Relaxed structures: I41/amd TiO2(101) on Fm-3m PbSe(110)

4 cells of TiO2(101) on 3 of PbSe(110), with [010] along [1-1-2]; the film is strained by +3.9% and −0.6% in the plane and −1.4% along its normal. The learned potential PET-MAD placed the film on the substrate, for up to three pairs of terminations. DFT then relaxed up to 6 Å on each side of the interface, with the rest of the substrate held and the rest of the film rigid, and the same atoms of each slab alone.

The strained slab of I41/amd TiO2(101) alone (96 O and 48 Ti atoms), relaxed in r2SCAN+rVV10:
144
Lattice="4.3452 6.145 0 -8.6904 6.145 0 0 0 33.6" pbc="T T F"
O -2.484 5.185 7.014
O -7.915 6.721 7.014
O -0.311 8.258 7.014
O -5.742 9.794 7.014
O -1.807 2.401 7.694
O 0.366 5.473 7.694
O -5.066 7.01 7.694
O -2.893 10.082 7.694
Ti -1.178 4.259 7.868
Ti -6.609 5.796 7.868
Ti 0.995 7.332 7.868
Ti -4.436 8.868 7.868
O 0.491 3.081 8.326
O -4.941 4.617 8.326
O 2.663 6.153 8.326
O -2.768 7.69 8.326
Ti -0.252 1.303 8.4
Ti 1.92 4.376 8.4
Ti -3.512 5.911 8.4
Ti -1.339 8.983 8.4
O -1.972 4.818 9.363
O -7.404 6.354 9.363
O 0.2 7.89 9.363
O -5.231 9.427 9.363
O -0.542 1.508 10.419
O 1.631 4.581 10.419
O -3.8 6.117 10.419
O -1.628 9.19 10.419
Ti -2.357 5.093 11.248
Ti -7.789 6.628 11.248
Ti -0.185 8.165 11.248
Ti -5.616 9.701 11.248
O -3.079 3.296 11.408
O -0.906 6.369 11.408
O -6.338 7.905 11.408
O -4.165 10.977 11.408
O -0.754 3.959 11.846
O -6.186 5.495 11.846
O 1.419 7.032 11.846
O -4.013 8.568 11.846
Ti -1.523 2.196 12.003
Ti 0.65 5.268 12.003
Ti -4.782 6.804 12.003
Ti -2.609 9.877 12.003
O -0.008 1.11 12.762
O 2.164 4.182 12.762
O -3.267 5.719 12.762
O -1.094 8.791 12.762
O -1.768 2.387 13.904
O 0.405 5.459 13.904
O -5.027 6.996 13.904
O -2.854 10.068 13.904
Ti -0.256 1.302 14.658
Ti 1.917 4.375 14.658
Ti -3.515 5.911 14.658
Ti -1.342 8.984 14.658
O 1.164 2.601 14.833
O -4.267 4.138 14.833
O 3.337 5.674 14.833
O -2.095 7.21 14.833
O -1.955 4.807 15.301
O -7.386 6.343 15.301
O 0.218 7.88 15.301
O -5.214 9.416 15.301
Ti -2.71 3.035 15.47
Ti -0.537 6.107 15.47
Ti -5.969 7.644 15.47
Ti -3.796 10.716 15.47
O -1.195 1.949 16.229
O 0.977 5.022 16.229
O -4.454 6.558 16.229
O -2.282 9.631 16.229
O -2.955 3.226 17.372
O -0.783 6.299 17.372
O -6.214 7.835 17.372
O -4.042 10.908 17.372
Ti -1.443 2.142 18.126
Ti 0.73 5.214 18.126
Ti -4.702 6.75 18.126
Ti -2.529 9.823 18.126
O -0.023 3.441 18.301
O -5.454 4.977 18.301
O 2.15 6.513 18.301
O -3.282 8.05 18.301
O 0.117 1.038 18.769
O 2.289 4.11 18.769
O -3.142 5.646 18.769
O -0.97 8.719 18.769
Ti 1.535 2.338 18.938
Ti -3.897 3.874 18.938
Ti 3.707 5.411 18.938
Ti -1.724 6.947 18.938
O -2.382 2.789 19.697
O -0.21 5.861 19.697
O -5.641 7.397 19.697
O -3.469 10.47 19.697
O 1.289 2.53 20.84
O -4.142 4.066 20.84
O 3.462 5.602 20.84
O -1.97 7.138 20.84
Ti -2.63 2.981 21.594
Ti -0.458 6.054 21.594
Ti -5.889 7.59 21.594
Ti -3.717 10.662 21.594
O -1.21 4.28 21.768
O -6.641 5.816 21.768
O 0.963 7.353 21.768
O -4.469 8.889 21.768
O -1.067 1.877 22.183
O 1.106 4.95 22.183
O -4.326 6.486 22.183
O -2.153 9.559 22.183
Ti 0.379 3.157 22.346
Ti -5.053 4.693 22.346
Ti 2.551 6.229 22.346
Ti -2.88 7.766 22.346
O -3.603 3.666 23.178
O -1.431 6.739 23.178
O -6.862 8.275 23.178
O -4.69 11.347 23.178
O 0.005 3.422 24.232
O -5.426 4.958 24.232
O 2.178 6.495 24.232
O -3.254 8.031 24.232
Ti 1.526 2.344 25.206
Ti -3.905 3.88 25.206
Ti 3.699 5.416 25.206
Ti -1.733 6.952 25.206
O -2.466 5.169 25.268
O -7.898 6.706 25.268
O -0.294 8.242 25.268
O -5.725 9.778 25.268
Ti -0.805 3.993 25.713
Ti -6.237 5.529 25.713
Ti 1.367 7.065 25.713
Ti -4.064 8.601 25.713
O -2.338 2.773 25.911
O -0.166 5.845 25.911
O -5.597 7.382 25.911
O -3.425 10.454 25.911
O 0.504 3.069 26.585
O -4.927 4.606 26.585
O 2.677 6.142 26.585
O -2.755 7.678 26.585
